Relaxed structures: P4/mmm NbRu(111) on Cmc21 MoP2(111)

4 cells of NbRu(111) on 2 of MoP2(111), with [2-1-1] along [11-2]; the film is strained by +2.2% and −4.0% in the plane and +1.3% along its normal. The learned potential PET-MAD placed the film on the substrate, for up to three pairs of terminations. DFT then relaxed up to 6 Å on each side of the interface, with the rest of the substrate held and the rest of the film rigid, and the same atoms of each slab alone.

The interface (20 Mo, 28 Nb, 40 P and 28 Ru atoms), relaxed in r2SCAN+rVV10:
116
Lattice="-4.9529 5.8416 0 -6.6669 -5.8416 0 0 0 38.4" pbc="T T F"
P -8.606 1.026 6.828
P -2.796 1.026 6.828
Mo -9.349 -2.578 7.385
Mo -3.539 -2.578 7.385
P -7.247 -1.359 7.664
P -10.126 -0.278 7.724
P -4.316 -0.278 7.724
P -6.39 4.483 7.664
Mo -7.38 -4.933 8.068
P -5.829 -2.984 8.107
Mo -6.523 0.909 8.068
P -4.972 2.858 8.107
P -8.725 -3.339 9.447
P -7.868 2.503 9.447
Mo -8.54 -0.883 9.775
Mo -2.73 -0.883 9.775
P -6.345 0.139 10.305
P -0.535 0.139 10.305
Mo -6.524 -3.311 10.577
P -9.29 1.331 10.562
P -3.48 1.331 10.562
Mo -5.667 2.531 10.577
P -4.935 -1.422 10.782
P -4.078 4.42 10.782
P -7.841 -1.753 11.976
P -2.031 -1.753 11.976
Mo -7.672 0.7 12.346
Mo -1.862 0.7 12.346
P -6.35 -4.103 12.914
P -5.493 1.738 12.914
P -3.444 -2.889 13.134
P -2.587 2.952 13.134
Mo -5.662 -1.726 13.159
Mo -4.805 4.115 13.159
P -9.89 0.187 13.391
P -4.08 0.187 13.391
P -6.985 -0.174 14.561
P -1.173 -0.163 14.57
Mo -7.678 -3.568 14.938
Mo -6.799 2.281 14.931
P -5.5 -2.533 15.49
P -4.62 3.342 15.54
P -8.411 -1.325 15.705
P -2.564 -1.294 15.776
Mo -4.809 -0.159 15.758
Mo -10.621 -0.141 15.761
P -9.018 1.75 15.895
P -3.231 1.737 15.992
P -6.12 1.477 17.136
P -6.994 -4.406 17.226
Mo -6.832 -2.007 17.498
Mo -5.947 3.888 17.556
P -4.725 -1.001 18.125
P -10.459 -0.833 18.237
P -7.572 0.221 18.153
Mo -9.732 1.473 18.188
Mo -3.982 1.502 18.31
P -1.813 0.365 18.474
P -9.016 -2.523 18.562
P -3.144 -2.548 18.576
Ru -6.847 -3.482 20.051
Ru -4.258 3.743 20.148
Ru -3.614 -0.633 20.169
Ru -7.787 1.196 20.222
Nb -6.208 -0.986 20.352
Nb -10.198 0.421 20.682
Nb -2.625 1.775 20.686
Nb -6.721 3.368 20.688
Ru -8.516 -1.501 21.809
Ru -1 -0.102 21.82
Ru -5.164 1.392 21.796
Ru -4.401 -2.928 21.858
Nb -6.844 -3.418 22.573
Nb -3.581 -0.556 22.667
Nb -7.662 0.918 22.679
Nb -4.3 3.788 22.68
Ru -6.055 -1.013 23.511
Ru -10.18 0.443 23.526
Ru -2.646 1.871 23.534
Ru -6.816 3.372 23.527
Nb -4.398 -3.009 24.484
Nb -8.519 -1.565 24.501
Nb -1.045 -0.1 24.492
Nb -5.188 1.357 24.509
Ru -6.894 -3.551 25.382
Ru -3.561 -0.63 25.382
Ru -7.704 0.83 25.382
Ru -4.371 3.751 25.382
Nb -6.083 -1.204 26.302
Nb -10.226 0.256 26.302
Nb -2.75 1.717 26.302
Nb -6.893 3.177 26.302
Ru -4.442 -3.184 27.308
Ru -8.585 -1.724 27.308
Ru -1.109 -0.264 27.308
Ru -5.252 1.197 27.308
Nb -6.934 -3.673 28.137
Nb -3.601 -0.752 28.137
Nb -7.744 0.709 28.137
Nb -4.411 3.629 28.137
Ru -6.095 -1.249 29.095
Ru -10.238 0.211 29.095
Ru -2.761 1.672 29.095
Ru -6.904 3.132 29.095
Nb -4.446 -3.193 30.141
Nb -8.589 -1.733 30.141
Nb -1.113 -0.272 30.141
Nb -5.256 1.188 30.141
Ru -6.937 -3.684 30.784
Ru -3.604 -0.763 30.784
Ru -7.747 0.698 30.784
Ru -4.414 3.618 30.784
Nb -6.093 -1.243 31.617
Nb -10.236 0.217 31.617
Nb -2.76 1.678 31.617
Nb -6.903 3.138 31.617

The strained slab of P4/mmm NbRu(111) alone (28 Nb and 28 Ru atoms), relaxed in r2SCAN+rVV10:
56
Lattice="-4.9529 5.8416 0 -6.6669 -5.8416 0 0 0 25.6" pbc="T T F"
Ru -6.796 -3.177 7.141
Ru -3.463 -0.256 7.141
Ru -7.606 1.204 7.141
Ru -4.273 4.125 7.141
Nb -5.963 -0.807 7.634
Nb -10.106 0.654 7.634
Nb -2.629 2.114 7.634
Nb -6.772 3.574 7.635
Ru -4.3 -2.715 8.674
Ru -8.443 -1.254 8.674
Ru -0.967 0.206 8.674
Ru -5.11 1.667 8.674
Nb -6.811 -3.233 9.525
Nb -3.478 -0.313 9.525
Nb -7.621 1.148 9.525
Nb -4.288 4.069 9.525
Ru -5.964 -0.779 10.377
Ru -10.107 0.681 10.377
Ru -2.631 2.142 10.377
Ru -6.774 3.602 10.377
Nb -4.347 -2.859 11.406
Nb -8.491 -1.399 11.406
Nb -1.014 0.061 11.406
Nb -5.157 1.522 11.406
Ru -6.871 -3.455 12.286
Ru -3.538 -0.535 12.286
Ru -7.681 0.926 12.286
Ru -4.348 3.847 12.286
Nb -6.06 -1.109 13.206
Nb -10.203 0.352 13.206
Nb -2.727 1.812 13.206
Nb -6.87 3.273 13.206
Ru -4.419 -3.089 14.211
Ru -8.562 -1.628 14.211
Ru -1.086 -0.168 14.211
Ru -5.229 1.292 14.211
Nb -6.911 -3.577 15.041
Nb -3.578 -0.656 15.041
Nb -7.721 0.804 15.041
Nb -4.388 3.725 15.041
Ru -6.072 -1.154 15.999
Ru -10.215 0.307 15.999
Ru -2.738 1.767 15.999
Ru -6.881 3.227 15.999
Nb -4.423 -3.098 17.044
Nb -8.566 -1.637 17.044
Nb -1.09 -0.177 17.044
Nb -5.233 1.283 17.044
Ru -6.914 -3.588 17.688
Ru -3.581 -0.667 17.688
Ru -7.724 0.793 17.688
Ru -4.391 3.714 17.688
Nb -6.07 -1.148 18.52
Nb -10.213 0.313 18.52
Nb -2.737 1.773 18.52
Nb -6.88 3.234 18.52

The interface (20 Mo, 28 Nb, 40 P and 28 Ru atoms), relaxed in r2SCAN+rVV10:
116
Lattice="-4.9529 5.8416 0 -6.6669 -5.8416 0 0 0 38.4" pbc="T T F"
P -8.606 1.026 6.862
P -2.796 1.026 6.862
Mo -9.349 -2.578 7.419
Mo -3.539 -2.578 7.419
P -7.247 -1.359 7.698
P -6.39 4.483 7.698
P -10.126 -0.278 7.758
P -4.316 -0.278 7.758
Mo -7.38 -4.933 8.102
P -5.829 -2.984 8.14
Mo -6.523 0.909 8.102
P -4.972 2.858 8.14
P -8.725 -3.339 9.48
P -7.868 2.503 9.48
Mo -8.54 -0.883 9.809
Mo -2.73 -0.883 9.809
P -6.345 0.139 10.338
P -0.535 0.139 10.338
Mo -6.524 -3.311 10.611
P -9.29 1.331 10.596
P -3.48 1.331 10.596
Mo -5.667 2.531 10.611
P -4.935 -1.422 10.815
P -4.078 4.42 10.815
P -7.841 -1.753 12.009
P -2.031 -1.753 12.009
Mo -7.672 0.7 12.38
Mo -1.862 0.7 12.38
P -6.35 -4.103 12.947
P -5.493 1.738 12.947
P -3.444 -2.889 13.168
Mo -5.662 -1.726 13.193
P -2.587 2.952 13.168
Mo -4.805 4.115 13.193
P -9.89 0.187 13.424
P -4.08 0.187 13.424
P -7.002 -0.172 14.582
P -1.196 -0.189 14.619
Mo -7.681 -3.581 14.956
Mo -6.823 2.26 14.979
P -5.499 -2.535 15.51
P -4.659 3.334 15.539
P -8.439 -1.321 15.723
Mo -10.641 -0.153 15.812
Mo -4.8 -0.188 15.781
P -2.57 -1.341 15.857
P -3.222 1.736 15.966
P -9.039 1.764 16.045
P -6.96 -4.423 17.212
P -5.99 1.438 17.198
Mo -6.889 -1.97 17.466
Mo -5.972 3.775 17.631
P -4.792 -0.852 18.09
P -7.598 0.3 18.145
P -9.116 -2.531 18.278
P -10.605 -0.89 18.296
Mo -3.803 1.311 18.297
Mo -9.752 1.395 18.344
P -7.982 3.016 19.028
P -2.032 -0.304 19.082
Nb -7.659 -3.996 19.551
Nb -5.88 1.867 19.843
Nb -5.268 -2.134 20.024
Nb -8.643 -0.8 20.024
Nb -4.972 4.755 20.658
Ru -3.319 2.776 21.017
Ru -2.532 -1.588 21.054
Ru -5.67 -4.693 21.203
Ru -6.457 -0.167 21.328
Nb -3.929 0.38 21.62
Nb -8.255 1.815 21.569
Nb -7.365 -2.625 21.969
Ru -5.697 2.321 22.734
Ru -9.048 -0.693 22.834
Ru -1.484 0.747 22.805
Ru -4.837 -2.102 22.88
Nb -2.276 -1.622 23.619
Nb -3.225 2.76 23.595
Nb -5.693 -4.595 23.691
Nb -6.509 -0.109 23.747
Ru -3.982 0.309 24.515
Ru -8.156 1.822 24.527
Ru -7.355 -2.588 24.633
Ru -4.821 4.697 24.601
Nb -4.84 -2.097 25.515
Nb -8.984 -0.637 25.515
Nb -1.507 0.824 25.515
Nb -5.65 2.284 25.515
Ru -5.652 -4.444 26.435
Ru -2.318 -1.523 26.435
Ru -6.461 -0.063 26.435
Ru -3.128 2.858 26.435
Nb -7.3 -2.49 27.301
Nb -3.967 0.431 27.301
Nb -8.11 1.892 27.301
Nb -4.777 4.812 27.301
Ru -4.805 -1.988 28.327
Ru -8.949 -0.527 28.327
Ru -1.472 0.933 28.327
Ru -5.615 2.393 28.327
Nb -5.648 -4.425 29.214
Nb -2.314 -1.504 29.214
Nb -6.458 -0.044 29.214
Nb -3.124 2.877 29.214
Ru -7.296 -2.465 29.992
Ru -3.963 0.456 29.992
Ru -8.106 1.916 29.992
Ru -4.773 4.837 29.992
Nb -4.81 -1.996 31.105
Nb -8.954 -0.536 31.105
Nb -1.477 0.925 31.105
Nb -5.62 2.385 31.105
Ru -5.645 -4.417 31.613
Ru -2.312 -1.496 31.613
Ru -6.455 -0.035 31.613
Ru -3.121 2.885 31.613

The strained slab of P4/mmm NbRu(111) alone (28 Nb and 28 Ru atoms), relaxed in r2SCAN+rVV10:
56
Lattice="-4.9529 5.8416 0 -6.6669 -5.8416 0 0 0 25.6" pbc="T T F"
Nb -5.109 -2.171 7.067
Nb -9.25 -0.711 7.065
Nb -1.775 0.749 7.067
Nb -5.916 2.209 7.065
Ru -5.961 -4.621 7.914
Ru -2.629 -1.7 7.914
Ru -6.773 -0.237 7.913
Ru -3.439 2.684 7.911
Nb -7.604 -2.663 8.484
Nb -4.271 0.259 8.484
Nb -8.416 1.72 8.486
Nb -5.083 4.641 8.484
Ru -5.129 -2.202 9.605
Ru -9.272 -0.741 9.604
Ru -1.796 0.719 9.605
Ru -5.939 2.18 9.604
Nb -3.423 2.709 10.55
Nb -5.95 -4.596 10.556
Nb -2.617 -1.674 10.555
Nb -6.757 -0.213 10.552
Ru -7.6 -2.64 11.324
Ru -4.266 0.284 11.326
Ru -8.409 1.734 11.318
Ru -5.076 4.654 11.317
Nb -5.031 -2.006 12.412
Nb -9.174 -0.546 12.412
Nb -1.698 0.914 12.412
Nb -5.841 2.375 12.412
Ru -5.842 -4.353 13.332
Ru -2.509 -1.432 13.332
Ru -6.652 0.028 13.332
Ru -3.318 2.949 13.332
Nb -7.491 -2.399 14.197
Nb -4.157 0.522 14.197
Nb -8.301 1.982 14.197
Nb -4.967 4.903 14.197
Ru -4.996 -1.897 15.224
Ru -9.139 -0.437 15.224
Ru -1.663 1.024 15.224
Ru -5.806 2.484 15.224
Nb -5.839 -4.334 16.111
Nb -2.505 -1.414 16.111
Nb -6.648 0.047 16.111
Nb -3.315 2.968 16.111
Ru -7.487 -2.375 16.888
Ru -4.154 0.546 16.888
Ru -8.297 2.007 16.888
Ru -4.963 4.927 16.888
Nb -5.001 -1.905 18.002
Nb -9.144 -0.445 18.002
Nb -1.668 1.015 18.002
Nb -5.811 2.476 18.002
Ru -5.836 -4.326 18.509
Ru -2.502 -1.405 18.509
Ru -6.645 0.055 18.509
Ru -3.312 2.976 18.509
